Relaxed surfaces of Sc2TeSb (R-3m)

Miller indices refer to the conventional cell with roughly a = 4.1 Å, c = 20.2 Å. A slab's termination, or an adsorbate's site, needn't be the most stable one. Unless it was free, the lattice is the bulk crystal's, which may come from another functional.

A (10-14) slab (5 Sb, 10 Sc and 5 Te atoms), relaxed in r2SCAN:
20
Lattice="4.1591 0 0 0 8.3417 0 0 0 26.7842" pbc="T T F"
Sb 2.08 6.283 7.272
Te 2.08 2.133 7.361
Sc 0 4.31 7.697
Sc 0 8.282 7.698
Sc 2.08 6.353 10.278
Sc 2.08 2.033 10.409
Sb 0 0.019 10.485
Te 0 4.2 10.514
Sc 0 0.083 13.331
Sb 2.08 2.097 13.392
Te 2.08 6.268 13.392
Sc 0 4.112 13.454
Sb 0 4.175 16.299
Te 0 8.336 16.271
Sc 2.08 2.161 16.375
Sc 2.08 6.183 16.506
Sc 0 4.254 19.087
Sc 0 8.226 19.087
Te 2.08 2.061 19.423
Sb 2.08 6.253 19.512

A (10-17) slab (14 Sb, 28 Sc and 14 Te atoms), relaxed in r2SCAN:
56
Lattice="8.3181 0 0 -2.0795 10.8237 0 0 0 30.788" pbc="T T F"
Te 6.224 10.488 7.32
Sb 2.071 6.792 8.312
Sc -0.296 8.509 8.342
Sc 4.441 8.503 8.339
Sb 6.236 6.391 8.401
Sc 0.126 4.892 9.388
Sc 4.022 4.886 9.36
Te 2.084 2.72 9.579
Te 6.227 2.789 9.626
Sc -0.036 0.633 10.118
Sc 4.188 0.865 10.496
Sb 0.036 9.649 10.892
Sb 4.115 9.612 10.904
Sc 2.056 7.592 11.204
Sc 6.252 7.605 11.234
Te -0.006 5.624 12.121
Te 4.161 5.616 12.074
Sc 2.07 3.536 12.552
Sc 6.249 3.511 12.572
Sb 0.006 1.548 13.003
Sb 4.153 1.591 13.174
Sc -0.017 10.44 13.671
Sc 4.177 10.453 13.662
Te 2.077 8.382 14.221
Te 6.24 8.373 14.223
Sc 4.151 6.325 14.907
Sc 0.006 6.349 14.998
Sb 2.074 4.369 15.393
Sb 6.244 4.384 15.395
Sc -0.006 2.405 15.79
Sc 4.167 2.428 15.881
Te 2.078 0.381 16.565
Te 6.241 0.371 16.567
Sc 2.062 9.124 17.126
Sc 6.256 9.137 17.117
Sb 4.166 7.162 17.614
Sb -0.006 7.205 17.785
Sc 2.069 5.242 18.216
Sc 6.248 5.217 18.236
Te 0.006 3.129 18.667
Te 4.157 3.138 18.714
Sc 2.066 1.149 19.554
Sc 6.262 1.162 19.584
Sb 6.202 9.928 19.896
Sb 2.124 9.965 19.884
Sc 4.13 7.889 20.292
Sc 0.036 8.121 20.67
Te 2.091 5.964 21.162
Te 6.234 6.033 21.209
Sc -0.126 3.862 21.4
Sc 4.296 3.867 21.428
Sc 0.296 0.244 22.446
Sc 3.877 0.25 22.449
Sb 2.082 2.363 22.387
Sb 6.247 1.961 22.476
Te 0.015 9.089 23.468
